Relaxed surfaces of Sc7B12PbBi (Pmm2)

Miller indices refer to the conventional cell with roughly a = 3.2 Å, b = 29.7 Å, c = 5.5 Å. A slab's termination, or an adsorbate's site, needn't be the most stable one. Unless it was free, the lattice is the bulk crystal's, which may come from another functional.

A (130) slab (96 B, 8 Bi, 8 Pb and 56 Sc atoms), relaxed in r2SCAN+rVV10 with the first 64 atoms held:
168
Lattice="5.4992 0 0 0 31.223 0 0 0 26.7376" pbc="T T F"
Sc 2.756 30.738 11.099
B 1.838 5.011 11.193
B 3.672 5.011 11.193
Sc 2.759 10.448 11.268
B 0.924 21.41 11.445
B 4.586 21.402 11.443
Sc 0.005 26.915 11.542
B 0.922 1.185 11.635
B 4.588 1.185 11.635
Pb 3.619 16.685 11.599
Sc 0.005 6.667 11.724
Bi 0.856 12.849 12.037
Sc 2.756 23.099 11.987
B 1.839 28.584 12.077
B 3.671 28.584 12.077
Sc 2.755 2.857 12.17
B 1.84 8.374 12.271
B 3.669 8.368 12.269
Sc 0.004 19.351 12.453
B 0.922 24.758 12.519
B 4.589 24.759 12.519
Sc 0.005 30.253 12.612
B 0.922 4.525 12.705
B 4.589 4.525 12.705
Sc 0.004 9.933 12.771
B 1.84 20.91 12.953
B 3.669 20.916 12.955
B 1.839 0.7 13.147
B 3.671 0.7 13.147
Sc 2.755 26.427 13.054
Sc 2.756 6.185 13.237
Bi 0.856 16.435 13.187
Sc 0.005 22.617 13.5
Pb 3.619 12.598 13.625
B 0.922 28.099 13.59
B 4.588 28.099 13.59
Sc 0.005 2.368 13.682
B 0.924 7.874 13.779
B 4.586 7.881 13.781
Sc 2.759 18.836 13.956
B 1.838 24.272 14.031
B 3.672 24.272 14.031
Sc 2.756 29.769 14.125
B 1.838 4.042 14.218
B 3.672 4.042 14.218
Sc 2.759 9.478 14.293
B 0.924 20.44 14.471
B 4.586 20.433 14.468
Pb 3.619 15.716 14.624
Sc 0.005 25.946 14.567
B 0.922 0.215 14.66
B 4.588 0.215 14.66
Sc 0.005 5.697 14.749
Sc 2.756 22.129 15.012
Bi 0.856 11.879 15.063
B 1.839 27.614 15.102
B 3.671 27.614 15.102
Sc 2.755 1.887 15.196
B 1.84 7.404 15.296
B 3.669 7.398 15.294
Sc 0.004 18.381 15.479
B 0.922 23.789 15.544
B 4.589 23.789 15.544
Sc 0.005 29.284 15.637
Pb 3.656 15.151 7.209
Sc 0.005 24.518 7.536
Sc 0.004 4.203 7.708
Sc 2.714 10.983 7.836
Sc 2.78 21.177 7.826
B 0.78 29.976 7.852
B 4.73 29.976 7.852
B 0.776 9.707 8.035
B 4.721 9.715 8.039
Sc 2.755 0.53 8.065
Bi 0.984 13.631 8.051
Pb 3.635 18.174 8.061
B 1.945 26.069 8.181
B 3.564 26.07 8.183
B 1.951 5.814 8.361
B 3.56 5.815 8.36
Sc 0.005 27.81 8.437
Sc 0.004 7.533 8.605
B 0.861 22.449 8.562
B 4.643 22.472 8.573
B 0.866 2.209 8.776
B 4.645 2.209 8.776
Sc 2.754 23.999 9.007
Sc 2.755 3.695 9.148
B 1.857 29.607 9.068
B 3.653 29.606 9.068
B 1.851 9.35 9.309
B 3.648 9.346 9.295
Sc 5.488 20.361 9.377
B 0.904 25.707 9.53
B 4.605 25.708 9.531
Sc 0.006 0.07 9.653
B 0.901 5.456 9.698
B 4.609 5.453 9.698
Sc 0.017 11.098 9.733
Bi 0.925 17.526 9.663
B 1.825 21.881 9.956
B 3.677 21.888 9.957
Sc 2.754 27.418 10.031
B 1.837 1.642 10.146
B 3.673 1.642 10.146
Pb 3.5 13.611 10.051
Sc 2.756 7.169 10.214
Sc 0.006 23.596 10.527
B 0.911 29.065 10.573
B 4.599 29.065 10.573
Sc 0.005 3.349 10.723
B 0.916 8.829 10.757
B 4.594 8.843 10.757
Sc 2.753 19.795 10.88
B 1.851 25.234 11.045
B 3.66 25.234 11.045
B 0.911 3.558 15.688
B 4.602 3.557 15.689
Sc 0.005 8.972 15.859
B 1.849 19.953 15.976
B 3.672 19.953 15.976
Sc 2.755 25.449 16.013
Sc 2.759 5.195 16.204
B 1.85 30.956 16.164
B 3.66 30.956 16.164
Sc 0.009 21.646 16.516
B 0.923 27.156 16.591
B 4.587 27.156 16.591
Sc 0.006 1.376 16.704
B 0.931 6.876 16.773
B 4.581 6.896 16.783
Bi 0.385 15.599 16.94
Pb 3.565 11.441 17.04
Sc 2.789 17.669 16.971
B 1.861 23.339 17.039
B 3.654 23.341 17.038
Sc 2.755 28.725 17.084
B 1.856 3.086 17.205
B 3.656 3.086 17.206
Sc 2.738 8.445 17.377
B 0.908 19.495 17.438
B 4.626 19.487 17.444
Sc 0.007 25.105 17.591
Sc 0.008 4.78 17.715
B 0.904 30.413 17.668
B 4.607 30.413 17.669
B 1.896 26.586 17.961
B 3.616 26.586 17.96
Sc 2.766 21.265 18.144
B 1.902 6.311 18.152
B 3.612 6.334 18.166
Sc 2.755 0.986 18.302
Pb 3.102 14.319 18.393
B 0.814 22.983 18.378
B 4.701 22.985 18.378
B 0.817 2.718 18.554
B 4.696 2.72 18.555
Bi 0.674 10.43 18.615
B 2.001 19.071 18.649
B 3.546 19.062 18.67
Sc 0.006 28.269 18.671
B 1.981 30.043 18.883
B 3.53 30.043 18.883
Sc 0.042 7.546 18.954
Sc 0.034 17.948 19.046
Sc 2.756 24.591 19.03
Sc 2.757 4.272 19.199
Bi 0.249 15.05 19.93

A (120) slab (96 B, 8 Bi, 8 Pb and 56 Sc atoms), relaxed in r2SCAN+rVV10 with the first 62 atoms held:
168
Lattice="5.4992 0 0 0 30.4042 0 0 0 27.1341" pbc="T T F"
B 0.922 5.477 11.373
B 4.589 5.476 11.373
Pb 3.619 13.601 11.485
B 0.924 21.489 11.546
B 4.586 21.481 11.545
B 1.839 28.69 11.461
B 3.671 28.69 11.461
Sc 2.756 7.181 11.737
Sc 0.005 0 11.827
Sc 2.756 23.223 11.917
B 0.924 8.915 12.108
B 4.586 8.923 12.11
B 1.839 1.714 12.193
B 3.671 1.714 12.193
Pb 3.619 16.803 12.169
B 0.922 24.927 12.281
B 4.589 24.928 12.281
Sc 2.759 10.563 12.46
Sc 0.005 3.428 12.56
Sc 2.755 26.641 12.647
Sc 0.004 19.54 12.754
B 1.838 5.146 12.927
B 3.672 5.146 12.927
Bi 0.856 13.029 12.987
B 0.922 28.358 13.014
B 4.588 28.358 13.014
B 1.84 21.141 13.096
B 3.669 21.147 13.098
Sc 0.005 6.846 13.29
Sc 2.756 30.072 13.38
Sc 0.005 22.894 13.471
B 0.922 1.382 13.747
B 4.588 1.382 13.747
B 1.84 8.599 13.665
B 3.669 8.593 13.663
Bi 0.856 16.711 13.774
B 1.838 24.594 13.834
B 3.672 24.594 13.834
Sc 0.004 10.201 14.007
Sc 2.755 3.1 14.114
Sc 0.005 26.313 14.201
Sc 2.759 19.177 14.301
B 0.922 4.813 14.48
B 4.589 4.812 14.48
Pb 3.619 12.938 14.592
B 1.839 28.026 14.567
B 3.671 28.026 14.567
B 0.924 20.825 14.653
B 4.586 20.817 14.651
Sc 2.756 6.517 14.844
Sc 0.005 29.74 14.934
Sc 2.756 22.559 15.023
B 0.924 8.252 15.215
B 4.586 8.26 15.216
B 1.839 1.05 15.3
B 3.671 1.05 15.3
Pb 3.619 16.139 15.276
B 0.922 24.263 15.388
B 4.589 24.264 15.388
Sc 2.759 9.899 15.567
Sc 0.005 2.764 15.666
Sc 2.755 25.977 15.754
Bi 0.942 18.432 7.112
Sc 5.493 10.675 7.197
B 1.977 9.844 7.785
B 3.521 9.841 7.789
B 0.78 2.656 7.86
B 4.729 2.656 7.86
Sc 2.755 4.366 7.883
Sc 2.699 20.791 7.912
B 1.978 25.888 7.948
B 3.53 25.89 7.947
Sc 0.005 27.594 7.969
B 0.817 6.071 8.482
B 4.692 6.07 8.483
Sc 2.752 7.724 8.534
Sc 0.005 0.568 8.638
Bi 0.052 13.208 8.649
Pb 3.619 17.892 8.592
B 0.817 22.131 8.635
B 4.684 22.123 8.638
B 1.949 29.284 8.573
B 3.561 29.284 8.573
Pb 2.824 14.898 8.702
Sc 2.754 23.828 8.748
B 1.857 2.396 9.109
B 3.652 2.396 9.109
B 0.897 9.544 9.062
B 4.604 9.543 9.063
B 0.902 25.626 9.198
B 4.607 25.629 9.198
Sc 2.747 11.427 9.309
Sc 0.005 4.087 9.559
Sc 0.006 20.121 9.593
Sc 2.755 27.31 9.653
B 1.859 5.781 9.836
B 3.65 5.78 9.836
B 0.901 29.002 9.918
B 4.609 29.002 9.918
B 1.849 21.8 10.015
B 3.653 21.806 10.009
Sc 0.005 7.533 10.219
Sc 2.755 0.354 10.295
Sc 0.001 23.576 10.378
Bi 0.882 17.303 10.502
B 1.836 9.268 10.565
B 3.67 9.261 10.561
B 0.913 2.032 10.662
B 4.597 2.032 10.662
B 1.843 25.251 10.751
B 3.665 25.251 10.751
Sc 0.005 10.926 10.851
Sc 2.755 3.745 11.006
Sc 0.005 26.964 11.089
Sc 2.756 19.826 11.165
Sc 0.017 18.838 15.93
B 1.848 4.468 15.999
B 3.659 4.468 16
B 0.91 27.694 16.092
B 4.6 27.695 16.092
B 1.846 20.474 16.191
B 3.672 20.486 16.191
Sc 0.001 6.146 16.337
Bi 0.894 12.323 16.392
Sc 2.755 29.381 16.42
Sc 0.008 22.21 16.517
B 0.923 0.741 16.833
B 4.586 0.74 16.833
B 1.822 7.924 16.75
B 3.668 7.93 16.759
B 1.838 23.968 16.917
B 3.674 23.968 16.917
Sc 2.754 2.394 17.211
Sc 5.487 9.494 17.214
Sc 0.005 25.634 17.294
Bi 0.719 16.16 17.519
Sc 2.758 18.527 17.495
B 0.9 4.127 17.561
B 4.604 4.125 17.56
B 3.653 27.372 17.65
B 4.6 20.208 17.748
B 1.856 27.372 17.65
B 0.92 20.227 17.755
Sc 2.749 5.885 17.912
Sc 0.005 29.172 18.02
Sc 2.758 22.017 18.119
B 1.902 0.308 18.25
B 3.607 0.308 18.25
B 0.853 7.443 18.168
B 4.638 7.449 18.181
Pb 3.64 12.196 18.163
B 0.865 23.554 18.331
B 4.65 23.552 18.331
Sc 0.003 2.037 18.822
Sc 2.711 8.858 18.839
B 1.936 3.88 18.943
B 3.568 3.881 18.942
Pb 3.548 15.37 18.933
Sc 2.756 25.285 18.908
B 0.818 27.133 19.025
B 4.692 27.132 19.025
B 1.922 20.021 19.198
B 3.588 20.007 19.197
Sc 0.012 18.579 19.317
Sc 5.497 5.509 19.412
Bi 0.944 11.292 19.511
Sc 2.755 28.786 19.501
Sc 0.013 21.713 19.638

A (110) slab (96 B, 8 Bi, 8 Pb and 56 Sc atoms), relaxed in r2SCAN+rVV10 with the first 62 atoms held:
168
Lattice="5.4992 0 0 0 29.9022 0 0 0 27.4368" pbc="T T F"
Bi 0.856 12.742 11.517
B 1.839 27.822 11.531
B 3.671 27.822 11.531
Sc 0.005 29.565 11.717
B 1.839 1.405 11.903
B 3.671 1.406 11.903
Bi 0.856 16.486 11.917
Sc 0.005 3.148 12.089
Sc 2.759 18.993 12.185
B 1.838 4.895 12.276
B 3.672 4.895 12.276
B 0.924 20.668 12.364
B 4.586 20.66 12.363
Sc 0.005 6.624 12.461
Sc 2.756 22.432 12.552
B 1.84 8.406 12.651
B 3.669 8.4 12.65
B 0.922 24.165 12.737
B 4.589 24.165 12.738
Sc 0.004 10.034 12.825
Sc 2.755 25.907 12.924
Pb 3.619 12.817 13.122
B 0.922 27.653 13.11
B 4.588 27.653 13.11
Sc 2.756 29.396 13.296
B 0.922 1.237 13.483
B 4.588 1.237 13.483
Pb 3.619 16.072 13.47
Sc 2.755 2.983 13.669
Sc 0.004 18.855 13.768
B 0.922 4.725 13.855
B 4.589 4.724 13.855
B 1.84 20.483 13.942
B 3.669 20.49 13.942
Sc 2.756 6.458 14.04
Sc 0.005 22.266 14.132
B 0.924 8.221 14.229
B 4.586 8.23 14.23
B 1.838 23.995 14.317
B 3.672 23.994 14.317
Sc 2.759 9.897 14.408
Sc 0.005 25.742 14.503
Bi 0.856 12.404 14.676
B 1.839 27.484 14.69
B 3.671 27.484 14.69
Sc 0.005 29.227 14.876
B 1.839 1.068 15.062
B 3.671 1.068 15.062
Bi 0.856 16.148 15.076
Sc 0.005 2.81 15.248
Sc 2.759 18.656 15.344
B 1.838 4.558 15.435
B 3.672 4.558 15.435
B 0.924 20.331 15.523
B 4.586 20.323 15.522
Sc 0.005 6.286 15.62
Sc 2.756 22.094 15.711
B 1.84 8.069 15.81
B 3.669 8.062 15.809
B 0.922 23.827 15.896
B 4.589 23.828 15.896
Sc 0.004 9.697 15.984
Sc 0.044 19.897 7.239
Sc 2.751 7.073 7.7
Sc 2.712 10.315 7.812
B 1.935 21.183 7.805
B 3.596 21.161 7.803
Sc 0.018 23 7.776
B 0.778 5.379 7.88
B 4.729 5.381 7.877
Bi 0.912 12.806 7.868
B 0.829 8.83 8.074
B 4.665 8.832 8.077
Sc 0.009 26.427 8.13
Bi 0.605 17.151 8.217
B 1.944 24.663 8.226
B 3.578 24.665 8.225
Sc 0.006 29.875 8.505
B 1.938 28.12 8.581
B 3.574 28.121 8.58
Sc 0.003 3.39 8.87
B 1.95 1.687 8.975
B 3.559 1.687 8.975
Sc 2.757 19.292 9.013
B 1.854 5.262 9.144
B 3.651 5.264 9.143
B 0.914 21.036 9.232
B 4.614 21.021 9.229
Sc 5.498 7.003 9.407
B 1.844 8.729 9.511
B 3.649 8.731 9.504
Pb 3.577 13.081 9.496
Sc 2.763 22.752 9.453
Sc 5.495 10.441 9.629
B 0.904 24.503 9.605
B 4.615 24.503 9.604
Sc 2.757 26.235 9.842
Pb 3.548 16.353 9.932
B 0.9 27.984 9.962
B 4.612 27.984 9.961
Sc 2.755 29.708 10.206
B 0.9 1.554 10.337
B 4.61 1.554 10.337
Sc 2.754 3.346 10.527
Sc 0.009 19.153 10.553
B 0.912 5.055 10.722
B 4.596 5.054 10.723
B 1.836 20.8 10.799
B 3.682 20.807 10.799
Sc 2.752 6.798 10.88
Sc 0.011 22.595 10.977
B 0.929 8.581 11.093
B 4.579 8.597 11.092
Sc 2.764 10.271 11.213
B 1.84 24.33 11.193
B 3.675 24.329 11.194
Sc 0.007 26.078 11.349
Sc 2.755 25.575 16.082
B 0.923 27.33 16.239
B 4.587 27.331 16.24
Sc 2.756 29.066 16.455
B 0.915 0.907 16.604
B 4.596 0.907 16.603
Pb 3.57 12.535 16.611
Sc 2.755 2.613 16.759
B 0.924 4.4 16.985
B 4.586 4.401 16.986
Sc 0.015 18.453 16.982
Pb 3.517 15.826 17.084
B 1.857 20.16 17.093
B 3.659 20.167 17.097
Sc 2.753 6.075 17.187
Sc 0.005 21.935 17.24
B 0.903 7.843 17.378
B 4.6 7.858 17.377
B 1.863 23.673 17.469
B 3.648 23.674 17.469
Sc 2.752 9.568 17.621
Sc 0.005 25.432 17.592
B 1.861 27.169 17.833
B 3.65 27.17 17.832
Sc 0.006 28.93 17.979
B 1.859 0.754 18.187
B 3.652 0.754 18.188
Sc 0.006 2.572 18.369
B 1.903 4.117 18.439
B 3.609 4.119 18.439
Bi 0.715 11.797 18.359
B 0.842 20.071 18.524
B 4.673 20.068 18.523
B 1.915 7.672 18.805
B 3.577 7.677 18.804
Sc 2.745 18.587 18.808
B 0.823 23.545 18.847
B 4.688 23.545 18.849
Sc 0.012 5.831 18.85
Sc 2.758 21.798 18.95
Bi 0.813 16.155 19.008
B 0.823 27.022 19.211
B 4.687 27.021 19.211
Sc 2.756 25.257 19.3
Sc 5.485 9.005 19.362
B 0.82 0.662 19.579
B 4.692 0.663 19.578
Sc 2.755 28.752 19.651
Sc 2.755 2.352 19.89
Pb 3.518 11.807 19.974
Pb 3.537 14.983 20.2
